Relaxed structures from a DFT study of an O vacancy holding one H in amorphous In-Ga-Zn oxide (In:Ga:Zn = 10:1:1)

They can include metastable forms and reference structures, such as a clean host or a free molecule. Learned potentials proposed many of the starting structures, and made any amorphous part.

A periodic cell (Ga6HIn60O104Zn6, charge +1), relaxed in r2SCAN:
177
Lattice="13.2396 0 0 0 13.2396 0 0 0 13.2396" pbc="T T T"
O 4.397 5.224 0.015
O 9.712 10.328 0.045
In 11.825 10.7 0.007
Zn 9.113 12.195 0.427
In 8.443 3.602 0.512
O 4.964 7.84 0.518
In 6.253 9.705 0.463
O 9.383 1.714 0.584
O 1.053 3.558 0.576
In 0.795 7.947 0.559
In 2.109 11.478 0.645
O 7.062 11.738 0.675
O 11.372 12.615 0.69
O 5.996 1.023 0.891
O 7.982 5.822 0.928
O 3.438 2.679 0.95
O 1.547 0.364 1.162
In 5.976 6.004 1.167
O 2.516 6.75 1.171
In 2.804 4.664 1.329
In 11.122 5.596 1.272
In 9.446 8.551 1.348
O 6.44 3.753 1.432
O 2.216 9.49 1.445
O 3.902 12.291 1.377
O 0.198 11.098 1.546
O 12.022 1.775 1.732
O 7.492 8.729 1.78
In 12.916 13.086 2.117
O 9.665 4.027 2.257
In 3.718 8.309 2.321
In 3.068 1.29 2.439
In 0.102 3.259 2.429
O 5.108 10.032 2.354
In 7.067 13.235 2.368
O 13.222 7.884 2.539
O 10.666 9.76 2.538
O 9.099 12.687 2.456
In 9.901 1.827 2.594
O 10.222 6.942 2.667
H 5.188 5.867 2.836
O 12.301 4.917 3.011
Ga 6.423 3.029 3.143
Ga 4.344 11.613 3.09
O 1.932 4.774 3.209
In 0.96 9.793 3.192
O 7.797 1.806 3.303
In 8.776 5.546 3.407
Zn 6.564 9.006 3.444
O 1.407 2.109 3.575
O 4.793 2.319 3.553
In 9.477 11.006 3.619
In 11.519 8.28 3.8
In 0.888 6.484 3.946
O 3.377 13.19 3.899
O 2.847 10.721 3.952
O 5.87 12.451 3.954
O 2.236 8.103 4.052
O 4.922 8.065 4.129
O 0.197 12.803 4.112
O 7.657 7.126 4.154
O 6.979 4.4 4.335
O 10.866 1.545 4.368
O 7.825 10.06 4.506
O 12.814 9.835 4.694
In 5.766 6.236 4.795
In 1.962 3.626 5.021
In 4.915 0.947 5.108
O 12.302 6.76 5.095
In 12.826 1.243 5.209
O 9.604 4.803 5.247
In 11.663 4.756 5.216
In 2.008 12.293 5.241
O 10.411 11.768 5.277
In 3.479 9.217 5.391
O 13.08 3.283 5.493
O 10.353 8.782 5.504
In 9.8 0.447 5.742
O 1.448 5.518 5.848
In 8.393 8.157 5.855
O 4.42 5.121 6.002
In 6.981 11.3 6.009
O 7.833 13.137 5.971
In 8.03 3.634 6.067
O 3.171 2.482 6.212
O 5.142 10.316 6.267
In 11.524 10.389 6.311
O 6.212 2.259 6.432
O 6.515 7.18 6.542
O 3.783 13.129 6.48
O 0.944 0.298 6.651
O 2.418 10.703 6.67
Zn 11.555 7.458 6.851
O 11.578 0.649 6.961
O 9.122 2.107 6.961
In 2.945 6.206 7.031
O 3.722 8.051 7.148
O 7.694 9.688 7.232
In 4.73 3.474 7.292
O 11.553 5.467 7.444
O 12.639 9.021 7.501
O 9.582 7.44 7.648
In 5.685 8.794 7.705
In 7.348 0.884 7.8
In 2.546 1.072 7.84
In 4.181 11.565 7.797
O 7.805 4.683 7.926
Zn 1.21 9.874 7.869
Zn 6.518 6.1 8.134
O 6.302 12.269 8.104
Ga 12.913 13.183 8.118
O 10.547 10.73 8.358
In 10.612 1.959 8.533
In 9.664 5.519 8.534
In 13.134 4.822 8.593
O 0.138 11.43 8.705
O 12.648 2.842 8.776
O 1.893 5.586 8.812
In 8.997 9.169 8.797
O 3.555 2.604 8.884
O 5.066 4.935 8.881
O 6.998 7.831 9.113
O 8.942 0.547 9.236
O 3.579 12.956 9.234
O 1 0.691 9.308
O 4.894 10.098 9.27
O 6.513 2.012 9.4
O 2.078 9.244 9.467
In 12.115 9.691 9.534
O 11.696 0.441 9.607
O 9.853 3.591 9.59
O 12.905 7.772 9.982
In 10.2 12.175 10.019
In 6.383 11.361 10.07
In 6.546 3.94 10.231
In 3.159 4.244 10.212
O 8.359 10.768 10.201
In 4.636 1.202 10.252
In 1.671 7.376 10.27
Ga 13.171 1.917 10.368
O 10.324 8.817 10.45
O 12.436 5.157 10.576
O 9.981 6.058 10.56
In 0.668 12.22 10.683
O 4.183 7.597 10.946
O 1.48 3.006 11.04
In 6.164 7.593 10.951
In 3.42 9.769 11.006
In 8.021 1.112 11.09
Ga 10.797 4.243 11.051
O 11.995 11.225 11.095
O 6.268 13.152 11.141
O 4.745 3.255 11.218
O 6.954 5.683 11.247
O 2.264 5.668 11.534
In 11.61 7.317 11.533
O 11.847 2.731 11.604
Zn 9.021 9.629 11.674
O 2.138 11.307 11.821
O 0.205 0.681 11.902
O 9.567 13.139 11.868
O 7.395 2.887 11.986
O 5.183 10.605 12.013
In 0.458 4.587 12.121
O 3.812 0.832 12.159
In 8.676 6.34 12.216
O 2.173 8.268 12.181
O 7.572 8.406 12.205
In 1.944 1.669 12.744
Ga 3.509 6.917 12.661
O 12.543 8.883 12.738
O 10.085 4.574 12.765
In 11.24 1.163 12.856
In 5.256 12.643 12.999
In 5.288 2.736 13.172
O 12.769 6.126 13.216
O 10.253 7.284 13.174

A periodic cell (Ga6HIn60O104Zn6, charge +1), relaxed in HSE06:
177
Lattice="13.2396 0 0 0 13.2396 0 0 0 13.2396" pbc="T T T"
O 4.382 5.242 0.035
O 9.731 10.316 0.044
Zn 9.089 12.16 0.414
In 8.425 3.61 0.502
In 6.234 9.693 0.469
O 9.378 1.733 0.612
O 1.064 3.58 0.571
O 4.958 7.838 0.556
In 0.794 7.953 0.572
In 2.097 11.469 0.628
O 7.038 11.717 0.646
O 11.405 12.628 0.669
O 7.935 5.793 0.835
O 5.986 0.996 0.859
O 3.438 2.689 0.968
O 1.565 0.38 1.166
In 5.963 5.996 1.183
O 2.507 6.756 1.175
In 2.801 4.675 1.343
In 11.103 5.592 1.256
In 9.437 8.544 1.348
O 3.893 12.237 1.331
O 6.426 3.733 1.44
O 2.204 9.493 1.454
O 0.206 11.117 1.547
O 12.017 1.779 1.738
O 7.494 8.742 1.78
In 12.934 13.105 2.101
O 9.609 4.037 2.258
In 3.713 8.322 2.327
In 7.072 13.236 2.323
In 0.093 3.267 2.401
O 5.103 10.024 2.361
O 9.072 12.642 2.429
In 3.049 1.331 2.466
In 9.89 1.866 2.608
O 13.233 7.889 2.553
O 10.617 9.734 2.572
O 10.214 6.926 2.657
H 5.216 5.855 2.854
O 12.25 4.879 2.976
Ga 4.334 11.617 3.053
Ga 6.434 3.034 3.16
O 1.914 4.805 3.208
In 0.958 9.807 3.195
O 7.789 1.788 3.286
Zn 6.565 9.018 3.449
In 8.804 5.537 3.459
O 1.408 2.155 3.554
O 4.812 2.313 3.587
In 9.452 11.006 3.624
In 11.517 8.27 3.79
O 5.873 12.458 3.886
O 3.392 13.195 3.87
In 0.921 6.525 3.956
O 2.844 10.742 3.955
O 2.248 8.141 4.053
O 4.926 8.055 4.126
O 0.221 12.846 4.096
O 7.682 7.105 4.188
O 10.842 1.479 4.357
O 6.998 4.39 4.362
O 7.826 10.053 4.535
O 12.789 9.842 4.669
In 5.784 6.248 4.819
In 1.912 3.648 5.018
In 5.007 0.882 5.064
O 12.318 6.753 5.069
In 12.8 1.233 5.218
O 9.638 4.755 5.247
In 11.683 4.77 5.194
In 2.031 12.327 5.231
O 10.363 11.734 5.306
In 3.499 9.245 5.383
O 13.053 3.272 5.47
O 10.367 8.733 5.519
In 9.79 0.425 5.759
O 1.465 5.549 5.827
In 8.399 8.148 5.882
O 4.448 5.146 6.03
O 7.814 13.132 5.976
In 8.046 3.631 6.09
In 7.03 11.275 6.067
O 3.064 2.576 6.293
O 5.164 10.332 6.273
In 11.511 10.36 6.297
O 6.201 2.249 6.447
O 3.804 13.186 6.452
O 0.943 0.295 6.645
O 6.518 7.2 6.554
O 2.441 10.736 6.665
Zn 11.575 7.456 6.848
O 11.576 0.641 6.957
O 9.117 2.085 6.969
In 2.948 6.208 7.027
O 3.723 8.052 7.112
In 4.71 3.466 7.277
O 7.71 9.673 7.254
O 11.584 5.486 7.453
O 12.644 9.04 7.502
O 9.581 7.444 7.677
In 5.666 8.799 7.707
In 7.343 0.889 7.81
In 2.535 1.099 7.832
In 4.202 11.607 7.768
O 7.857 4.715 7.891
Zn 1.239 9.902 7.884
Zn 6.539 6.094 8.141
O 6.321 12.269 8.108
Ga 12.918 13.182 8.12
O 10.544 10.729 8.37
In 10.614 1.951 8.543
In 9.695 5.529 8.546
In 13.135 4.8 8.607
O 0.147 11.431 8.722
O 12.653 2.829 8.78
O 1.887 5.58 8.795
In 9.006 9.172 8.812
O 3.573 2.597 8.906
O 5.087 4.903 8.876
O 6.961 7.852 9.11
O 8.936 0.552 9.247
O 4.882 10.129 9.248
O 3.587 12.986 9.189
O 0.997 0.694 9.3
O 6.514 1.999 9.422
O 2.111 9.199 9.454
In 12.105 9.7 9.526
O 11.686 0.422 9.59
O 9.904 3.61 9.569
O 12.901 7.802 10.024
In 10.194 12.181 10.023
In 6.379 11.346 10.064
In 3.154 4.227 10.206
O 8.351 10.766 10.205
In 4.626 1.196 10.251
In 6.507 3.918 10.255
In 1.653 7.371 10.279
Ga 13.178 1.917 10.379
O 10.323 8.824 10.455
O 12.468 5.127 10.582
O 10.026 6.057 10.571
In 0.662 12.228 10.683
In 6.175 7.575 10.948
O 4.206 7.623 10.993
In 3.42 9.757 10.997
In 7.99 1.094 11.087
O 1.479 3.014 11.056
Ga 10.822 4.237 11.057
O 7.009 5.685 11.142
O 11.994 11.224 11.089
O 6.248 13.131 11.127
O 4.731 3.256 11.248
O 2.28 5.673 11.504
O 11.818 2.684 11.594
In 11.606 7.347 11.561
Zn 9.008 9.621 11.68
O 2.119 11.287 11.808
O 0.239 0.68 11.89
O 9.542 13.142 11.871
O 7.391 2.869 11.987
O 5.172 10.585 12.005
O 3.806 0.83 12.149
In 0.495 4.621 12.126
In 8.685 6.33 12.185
O 2.159 8.255 12.181
O 7.565 8.389 12.202
In 1.953 1.668 12.744
Ga 3.51 6.932 12.678
O 10.094 4.562 12.768
O 12.528 8.888 12.789
In 11.198 1.173 12.876
In 5.24 12.622 12.979
In 5.279 2.715 13.189
O 12.758 6.134 13.208
O 10.232 7.279 13.177
In 11.829 10.719 13.229

A periodic cell (Ga6HIn60O104Zn6, charge +1), relaxed in r2SCAN:
177
Lattice="13.2396 0 0 0 13.2396 0 0 0 13.2396" pbc="T T T"
O 4.364 5.212 0.007
O 9.771 10.33 0.003
In 6.209 9.696 0.394
O 9.387 1.65 0.513
In 8.401 3.494 0.461
O 4.944 7.868 0.491
Zn 9.17 12.17 0.455
O 1.02 3.549 0.569
In 0.768 7.93 0.559
In 2.136 11.475 0.629
O 7.08 11.689 0.629
O 6.109 1.022 0.737
O 11.386 12.608 0.691
O 3.41 2.67 0.929
O 1.547 0.356 1.138
O 7.789 6.099 1.095
O 2.485 6.751 1.147
In 2.762 4.665 1.319
In 11.088 5.557 1.277
In 9.713 8.64 1.305
O 3.944 12.278 1.346
O 6.461 3.724 1.358
O 2.231 9.492 1.433
In 5.738 5.882 1.486
H 7.562 7.691 1.497
O 0.221 11.099 1.515
O 12.017 1.77 1.709
O 7.629 8.673 1.712
In 12.924 13.076 2.112
O 9.584 4.03 2.181
In 3.728 8.297 2.297
O 5.193 10.018 2.331
In 7.055 13.215 2.313
In 3.034 1.296 2.428
In 0.091 3.268 2.439
O 9.1 12.682 2.441
In 9.905 1.821 2.551
O 13.231 7.87 2.558
O 10.751 9.828 2.606
O 10.246 6.978 2.655
O 12.196 4.857 3.012
Ga 6.436 3.014 3.102
Ga 4.369 11.602 3.069
O 7.806 1.788 3.215
O 1.844 4.75 3.191
In 0.972 9.789 3.174
In 8.715 5.597 3.318
O 4.803 2.288 3.449
Zn 6.573 9 3.455
O 1.383 2.096 3.591
In 9.509 11.046 3.66
In 11.554 8.268 3.84
O 2.884 10.708 3.925
O 5.878 12.46 3.925
O 3.368 13.18 3.863
In 0.925 6.497 4.001
O 2.246 8.113 4.03
O 7.639 7.193 4.113
O 4.914 8.062 4.107
O 0.188 12.796 4.099
O 10.868 1.587 4.339
O 6.982 4.408 4.256
O 7.834 10.087 4.46
In 5.736 6.213 4.732
O 12.87 9.816 4.723
In 1.974 3.626 5.036
In 4.864 0.985 5.076
O 12.326 6.731 5.118
In 12.839 1.268 5.178
In 11.615 4.742 5.19
O 9.558 4.85 5.184
In 2.004 12.276 5.212
O 10.487 11.811 5.278
In 3.47 9.193 5.389
O 13.085 3.312 5.502
O 10.358 8.793 5.508
In 9.819 0.486 5.729
O 1.571 5.53 5.85
In 8.392 8.149 5.845
In 8.012 3.66 6.028
In 6.96 11.311 5.976
O 7.892 13.105 5.989
O 4.535 5.059 6.064
O 3.24 2.453 6.158
O 5.132 10.316 6.237
O 6.243 2.241 6.277
In 11.548 10.393 6.311
O 3.754 13.112 6.443
O 6.507 7.183 6.487
O 0.926 0.299 6.618
O 2.403 10.684 6.641
O 11.575 0.719 6.94
Zn 11.535 7.442 6.863
O 9.106 2.135 6.952
In 3.064 6.124 7.114
O 3.729 8.029 7.148
O 7.687 9.695 7.202
In 4.814 3.373 7.371
O 11.494 5.467 7.45
O 12.618 9.004 7.508
O 9.558 7.449 7.644
In 5.681 8.797 7.676
In 7.323 0.906 7.768
In 2.513 1.078 7.791
Zn 1.189 9.87 7.839
In 4.155 11.565 7.766
O 7.742 4.68 7.924
Zn 6.433 6.095 8.063
O 6.271 12.288 8.057
Ga 12.876 13.204 8.086
O 10.527 10.735 8.345
In 10.574 1.997 8.533
In 13.085 4.859 8.606
In 9.595 5.545 8.555
O 0.11 11.449 8.642
O 12.603 2.876 8.786
O 1.84 5.619 8.828
In 8.967 9.173 8.788
O 3.403 2.648 8.86
O 4.965 4.999 8.88
O 6.19 2.179 9.042
O 6.974 7.823 9.088
O 4.872 10.113 9.235
O 3.525 12.963 9.2
O 8.845 0.616 9.295
O 0.952 0.715 9.28
O 2.026 9.275 9.463
In 12.104 9.695 9.521
O 11.634 0.445 9.568
O 9.797 3.619 9.582
O 12.872 7.785 10.01
In 6.357 11.395 10.019
In 10.167 12.178 9.956
In 4.566 1.241 10.195
In 6.542 3.936 10.159
In 3.125 4.281 10.205
O 8.33 10.79 10.18
In 1.643 7.394 10.268
Ga 13.15 1.951 10.354
O 10.297 8.845 10.444
O 12.361 5.183 10.592
O 9.884 6.075 10.591
In 0.703 12.237 10.619
O 4.144 7.62 10.929
In 6.13 7.551 10.92
O 1.44 3.023 11.043
In 3.404 9.78 10.974
O 6.251 13.229 11.047
Ga 10.72 4.262 11.053
O 12.052 11.231 11.056
O 4.732 3.264 11.169
O 6.92 5.654 11.234
In 8.084 1.025 11.255
O 2.225 5.683 11.542
In 11.538 7.301 11.514
O 11.799 2.753 11.595
Zn 8.972 9.641 11.66
O 2.135 11.326 11.8
O 0.174 0.69 11.873
O 7.394 2.859 11.872
O 9.634 13.04 11.866
O 5.163 10.662 11.954
O 3.794 0.854 12.129
In 0.419 4.598 12.117
O 2.135 8.288 12.175
O 7.496 8.451 12.186
In 8.56 6.317 12.308
In 1.917 1.681 12.731
Ga 3.496 6.933 12.657
In 11.299 1.142 12.833
O 9.957 4.568 12.76
O 12.428 8.83 12.832
In 5.253 12.653 12.931
In 5.235 2.737 13.122
O 12.719 6.101 13.235
O 10.196 7.226 13.161
In 11.903 10.75 13.161

A periodic cell (Ga6HIn60O104Zn6, charge +1), relaxed in HSE06:
177
Lattice="13.2396 0 0 0 13.2396 0 0 0 13.2396" pbc="T T T"
O 4.365 5.244 0.042
In 6.183 9.681 0.398
Zn 9.117 12.191 0.387
In 8.4 3.47 0.476
O 1.048 3.57 0.549
O 4.923 7.882 0.532
O 9.4 1.654 0.599
In 0.768 7.943 0.557
In 2.111 11.465 0.608
O 7.051 11.669 0.614
O 11.41 12.631 0.642
O 6.026 0.99 0.799
O 3.424 2.688 0.961
O 1.576 0.378 1.147
O 7.767 6.095 1.083
O 2.466 6.758 1.151
In 2.771 4.683 1.329
In 11.075 5.566 1.259
In 9.68 8.643 1.292
O 3.919 12.201 1.297
O 6.464 3.703 1.387
O 2.205 9.494 1.444
In 5.731 5.869 1.546
H 7.536 7.688 1.494
O 0.214 11.123 1.512
O 12.023 1.778 1.721
O 7.611 8.664 1.711
In 12.942 13.106 2.081
O 9.556 4.042 2.192
In 3.716 8.317 2.305
O 5.187 10.017 2.334
In 7.075 13.218 2.288
In 0.092 3.277 2.393
O 9.079 12.638 2.403
In 3.03 1.349 2.468
O 13.221 7.893 2.55
In 9.907 1.863 2.592
O 10.236 6.975 2.63
O 10.691 9.809 2.613
O 12.178 4.84 2.961
Ga 4.355 11.604 3.025
Ga 6.446 3.02 3.135
O 7.8 1.776 3.234
O 1.823 4.785 3.18
In 0.957 9.807 3.175
In 8.71 5.606 3.318
O 4.822 2.3 3.545
Zn 6.566 9.02 3.467
O 1.382 2.144 3.566
In 9.476 11.05 3.647
In 11.528 8.274 3.819
O 3.394 13.19 3.837
O 2.866 10.74 3.92
O 5.877 12.461 3.858
In 0.92 6.541 3.962
O 2.235 8.15 4.04
O 7.651 7.186 4.136
O 4.898 8.099 4.118
O 0.213 12.838 4.075
O 10.845 1.492 4.344
O 6.992 4.388 4.319
O 7.83 10.09 4.484
In 5.719 6.233 4.697
O 12.818 9.838 4.686
In 5.004 0.879 5.035
In 1.877 3.661 5.02
O 9.586 4.84 5.149
In 11.624 4.771 5.142
O 12.314 6.742 5.072
In 12.81 1.247 5.189
In 2.03 12.327 5.2
O 10.393 11.76 5.323
In 3.483 9.249 5.372
O 13.018 3.294 5.458
O 10.358 8.743 5.524
In 9.793 0.451 5.757
O 1.474 5.566 5.814
In 8.391 8.112 5.872
O 7.825 13.131 5.946
In 8.056 3.683 6.046
O 4.44 5.15 6.022
In 7.029 11.275 6.05
O 5.161 10.337 6.248
O 3.048 2.574 6.263
In 11.522 10.362 6.3
O 6.181 2.244 6.41
O 3.793 13.185 6.422
O 6.48 7.18 6.481
O 0.936 0.303 6.617
O 2.428 10.742 6.636
Zn 11.551 7.444 6.848
O 11.575 0.682 6.944
O 9.109 2.124 6.932
In 2.951 6.209 7.032
O 3.695 8.066 7.112
In 4.698 3.464 7.249
O 7.701 9.657 7.22
O 11.528 5.488 7.458
O 12.632 9.025 7.504
O 9.555 7.447 7.673
In 5.654 8.784 7.668
In 4.195 11.608 7.738
In 7.325 0.907 7.762
In 2.528 1.102 7.801
O 7.834 4.717 7.875
Zn 1.229 9.906 7.856
Zn 6.488 6.082 8.062
O 6.315 12.275 8.071
Ga 12.907 13.201 8.092
O 10.54 10.731 8.362
In 10.599 1.976 8.52
In 13.091 4.832 8.608
In 9.647 5.546 8.576
O 0.132 11.448 8.679
O 12.625 2.857 8.779
O 1.853 5.59 8.787
In 8.992 9.179 8.792
O 3.555 2.602 8.882
O 5.067 4.905 8.86
O 6.928 7.822 9.078
O 8.93 0.55 9.185
O 4.864 10.126 9.207
O 3.57 12.987 9.164
O 0.983 0.715 9.276
O 6.502 2.004 9.386
O 2.067 9.213 9.447
In 12.104 9.694 9.516
O 11.675 0.443 9.575
O 9.854 3.603 9.573
O 12.882 7.805 10.046
In 6.357 11.342 10.028
In 10.189 12.188 9.979
In 4.613 1.202 10.222
In 6.5 3.924 10.225
In 3.134 4.235 10.191
O 8.332 10.767 10.175
In 1.641 7.373 10.276
Ga 13.156 1.935 10.36
O 10.306 8.833 10.442
O 12.396 5.154 10.584
O 9.922 6.053 10.612
In 0.679 12.248 10.637
In 6.149 7.545 10.922
In 7.982 1.081 11.02
O 1.454 3.02 11.036
O 4.175 7.627 10.969
In 3.401 9.76 10.967
Ga 10.746 4.252 11.063
O 12.027 11.229 11.056
O 6.237 13.132 11.084
O 4.721 3.261 11.217
O 6.967 5.664 11.192
O 2.25 5.67 11.495
In 11.541 7.315 11.53
O 11.8 2.73 11.602
Zn 8.97 9.62 11.658
O 2.104 11.297 11.786
O 9.547 13.141 11.819
O 0.213 0.694 11.869
O 7.386 2.842 11.942
O 5.142 10.617 11.95
O 3.802 0.849 12.133
In 0.457 4.617 12.106
O 2.133 8.264 12.172
O 7.491 8.441 12.194
In 8.567 6.289 12.321
In 1.939 1.679 12.732
Ga 3.515 6.947 12.681
In 11.231 1.165 12.838
O 9.96 4.553 12.773
O 12.424 8.844 12.855
In 5.248 12.622 12.942
In 5.247 2.71 13.157
O 12.706 6.102 13.209
O 10.181 7.238 13.154
O 9.764 10.342 13.235
In 11.884 10.757 13.161

A periodic cell (Ga6HIn60O104Zn6, charge +1), relaxed in r2SCAN:
177
Lattice="13.2396 0 0 0 13.2396 0 0 0 13.2396" pbc="T T T"
O 9.711 10.3 0.031
O 4.444 5.213 0.064
In 6.279 9.629 0.446
Zn 9.109 12.173 0.404
O 9.367 1.654 0.543
In 8.435 3.552 0.495
O 4.978 7.84 0.528
In 0.804 7.933 0.529
O 1.057 3.547 0.557
In 2.096 11.475 0.617
O 7.065 11.67 0.659
O 11.356 12.59 0.672
O 6.044 0.991 0.809
O 3.438 2.653 0.924
O 7.94 5.784 0.976
O 1.514 0.361 1.139
O 2.509 6.733 1.142
In 11.145 5.576 1.243
In 2.817 4.647 1.32
In 9.452 8.546 1.321
O 3.863 12.361 1.347
O 6.451 3.688 1.435
O 2.209 9.487 1.421
In 5.904 5.942 1.462
O 0.188 11.084 1.523
O 12.014 1.749 1.696
O 7.518 8.754 1.962
In 12.902 13.066 2.103
O 9.73 3.934 2.202
In 3.714 8.293 2.281
O 5.038 10.108 2.254
In 7.057 13.211 2.329
In 3.037 1.286 2.416
In 0.083 3.243 2.394
O 9.093 12.656 2.439
O 13.222 7.866 2.516
O 10.658 9.736 2.537
In 9.904 1.744 2.554
O 10.22 6.901 2.64
O 12.31 4.91 3.004
Ga 6.438 2.987 3.148
Ga 4.277 11.668 3.052
O 1.931 4.751 3.193
H 7.749 7.705 3.198
In 0.951 9.776 3.164
O 7.807 1.761 3.289
In 8.835 5.406 3.347
O 4.798 2.292 3.535
Zn 6.381 9.439 3.48
O 1.369 2.092 3.561
In 9.483 10.991 3.619
In 11.518 8.247 3.78
In 0.894 6.468 3.921
O 2.823 10.724 3.928
O 5.838 12.438 3.895
O 3.337 13.203 3.895
O 7.793 7.133 4.021
O 2.252 8.082 4.023
O 4.954 8.175 4.086
O 0.177 12.775 4.099
O 10.874 1.509 4.335
O 7.032 4.392 4.299
In 5.677 6.221 4.585
O 7.818 10.083 4.555
O 12.812 9.809 4.675
In 1.945 3.609 5.003
In 4.909 0.925 5.091
O 12.308 6.752 5.087
In 12.828 1.23 5.188
In 11.682 4.749 5.221
O 9.62 4.799 5.229
In 1.987 12.273 5.232
O 10.393 11.748 5.287
In 3.467 9.22 5.368
O 13.078 3.265 5.516
O 10.341 8.777 5.472
In 9.802 0.443 5.726
O 1.448 5.506 5.827
In 8.398 8.172 5.854
O 7.827 13.149 5.948
O 4.442 5.126 5.962
In 8.038 3.633 6.06
In 7.008 11.31 6.109
O 3.167 2.46 6.18
O 5.156 10.306 6.248
In 11.533 10.37 6.293
O 6.213 2.251 6.403
O 6.556 7.139 6.362
O 3.786 13.1 6.463
O 0.943 0.283 6.635
O 2.415 10.679 6.654
Zn 11.567 7.437 6.846
O 11.579 0.635 6.943
O 9.132 2.103 6.946
In 2.956 6.174 7.012
O 3.741 8.021 7.1
In 4.723 3.462 7.248
O 7.692 9.659 7.253
O 11.551 5.457 7.441
O 12.639 9.002 7.488
O 9.591 7.429 7.632
In 5.682 8.747 7.652
In 7.353 0.893 7.785
In 2.551 1.05 7.821
In 4.179 11.537 7.785
O 7.81 4.669 7.915
Zn 1.215 9.847 7.863
Zn 6.489 6.066 7.987
O 6.319 12.255 8.09
Ga 12.912 13.167 8.1
O 10.55 10.707 8.345
In 10.615 1.947 8.521
In 9.657 5.516 8.545
In 13.136 4.801 8.58
O 0.142 11.41 8.683
O 12.649 2.822 8.759
O 5.064 4.926 8.825
O 1.894 5.567 8.794
In 9.014 9.145 8.794
O 3.56 2.585 8.854
O 6.97 7.759 9.035
O 8.944 0.537 9.219
O 4.905 10.065 9.235
O 3.585 12.935 9.214
O 1.003 0.674 9.287
O 6.508 1.996 9.376
O 2.101 9.209 9.442
In 12.125 9.674 9.524
O 11.696 0.418 9.586
O 9.857 3.582 9.574
O 12.914 7.757 9.977
In 10.199 12.156 9.991
In 6.376 11.329 10.062
In 4.64 1.188 10.231
In 6.557 3.93 10.18
In 3.165 4.225 10.18
O 8.353 10.731 10.184
In 1.681 7.35 10.264
Ga 13.173 1.901 10.35
O 10.33 8.8 10.441
O 12.438 5.136 10.563
O 9.975 6.044 10.572
In 0.679 12.204 10.659
In 6.197 7.546 10.909
O 4.214 7.574 10.946
O 1.48 2.99 11.016
Ga 10.797 4.225 11.041
In 3.436 9.737 10.993
In 8.021 1.089 11.085
O 12.003 11.208 11.075
O 6.269 13.13 11.112
O 4.755 3.254 11.189
O 7.003 5.66 11.179
O 2.293 5.644 11.522
In 11.599 7.293 11.515
O 11.839 2.704 11.58
Zn 9.017 9.602 11.66
O 2.138 11.28 11.797
O 9.565 13.096 11.838
O 0.204 0.661 11.879
O 7.402 2.877 11.95
O 5.189 10.588 11.988
O 3.81 0.814 12.128
In 0.48 4.579 12.099
O 2.196 8.245 12.162
O 7.555 8.396 12.23
In 8.655 6.274 12.263
In 1.948 1.652 12.719
Ga 3.56 6.895 12.662
O 12.532 8.857 12.727
In 11.241 1.131 12.824
O 10.081 4.546 12.759
In 5.256 12.607 12.97
In 5.294 2.734 13.149
O 12.771 6.112 13.188
O 10.237 7.263 13.161
In 11.829 10.685 13.217
